Relaxed crystal structures

Sc4SiTe3 (P63/mmc), relaxed in r2SCAN:
{"group": "P6_3/mmc", "cell": {"a": 4.085, "c": 27.057}, "sites": [["Si", "2a", 0, 0, 0], ["Sc", "4f", "1/3", "2/3", 0.0505], ["Sc", "4f", "1/3", "2/3", 0.1858], ["Te", "4f", "1/3", "2/3", 0.6215], ["Te", "2b", 0, 0, 0.25]]}
